Relaxed surfaces of Cd2TiSn2O8 (C2/m)

Miller indices refer to the conventional cell with roughly a = 11.1 Å, b = 6.3 Å, c = 5.3 Å, beta = 110.0°. A slab's termination, or an adsorbate's site, needn't be the most stable one. Unless it was free, the lattice is the bulk crystal's, which may come from another functional.

A (100) slab (6 Cd, 24 O, 6 Sn and 3 Ti atoms), relaxed in r2SCAN:
39
Lattice="5.1962 0 0 0 6.3155 0 0 0 29.5239" pbc="T T F"
Cd 1.089 0 7.957
O 3.155 0 8.368
O 0.23 1.814 8.459
O 2.795 3.158 8.55
O 0.23 4.502 8.459
Ti 1.126 3.158 9.449
Sn 3.733 1.555 9.6
Sn 3.733 4.761 9.6
O 4.626 3.158 10.601
O 4.485 0 10.667
O 2.011 1.765 10.68
O 2.011 4.55 10.68
Cd 1.145 0 11.825
Cd 2.584 3.158 12.506
O 1.72 1.371 13.635
O 4.473 3.158 13.632
O 1.72 4.945 13.635
O 4.293 0 13.741
Ti 2.598 0 14.762
Sn 0 1.633 14.762
Sn 0 4.682 14.762
O 0.903 0 15.783
O 3.476 1.371 15.889
O 0.724 3.158 15.892
O 3.476 4.945 15.889
Cd 2.613 3.158 17.018
Cd 4.051 0 17.699
O 3.185 1.765 18.844
O 3.185 4.55 18.844
O 0.711 0 18.857
O 0.57 3.158 18.923
Sn 1.463 1.555 19.924
Sn 1.463 4.761 19.924
Ti 4.07 3.158 20.074
O 2.401 3.158 20.974
O 4.967 1.814 21.065
O 4.967 4.502 21.065
O 2.042 0 21.155
Cd 4.107 0 21.567

A (31-1) slab (8 Cd, 32 O, 8 Sn and 4 Ti atoms), relaxed in r2SCAN:
52
Lattice="7.0728 0 0 0.1495 8.177 0 0 0 25.8734" pbc="T T F"
O 0.87 2.067 7.271
O 3.913 2.858 7.553
Sn 2.069 3.558 7.846
O 0.478 4.909 7.896
O 2.977 5.382 8.21
Cd 5.515 4.125 8.337
Ti 1.534 6.323 8.711
O 6.864 7.539 8.747
Sn 0.59 1.182 9.038
Cd 3.967 1.234 9.004
O 2.366 8.054 9.012
O 5.972 2.193 9.621
O 1.902 2.67 9.704
O 5.295 5.269 10.247
O 1.213 5.962 10.5
Sn 6.361 6.929 10.663
O 4.67 0.11 10.875
O 0.262 0.501 11.169
Ti 5.87 1.662 11.526
Cd 1.745 3.941 11.475
Cd 2.765 7.487 11.473
O 4.119 2.763 11.743
O 6.733 3.282 12.113
Sn 5.096 4.585 12.154
O 3.257 5.498 12.47
O 6.234 6.213 12.571
O 2.571 0.489 13.303
O 5.548 1.204 13.404
Sn 3.71 2.117 13.72
O 2.073 3.419 13.76
O 4.686 3.939 14.131
Ti 2.935 5.039 14.347
Cd 7.061 2.76 14.398
Cd 6.19 7.392 14.401
O 1.47 6.201 14.704
O 4.135 6.592 14.999
Sn 2.594 7.95 15.211
O 0.519 0.74 15.373
O 3.511 1.433 15.627
O 6.903 4.032 16.17
O 2.834 4.509 16.252
Sn 1.143 5.52 16.835
Cd 4.838 5.467 16.87
O 6.589 6.825 16.862
O 2.091 7.34 17.127
Ti 0.198 0.379 17.162
Cd 3.29 2.577 17.536
O 5.828 1.32 17.664
O 1.255 1.792 17.977
Sn 6.736 3.143 18.028
O 4.892 3.843 18.321
O 0.863 4.634 18.602
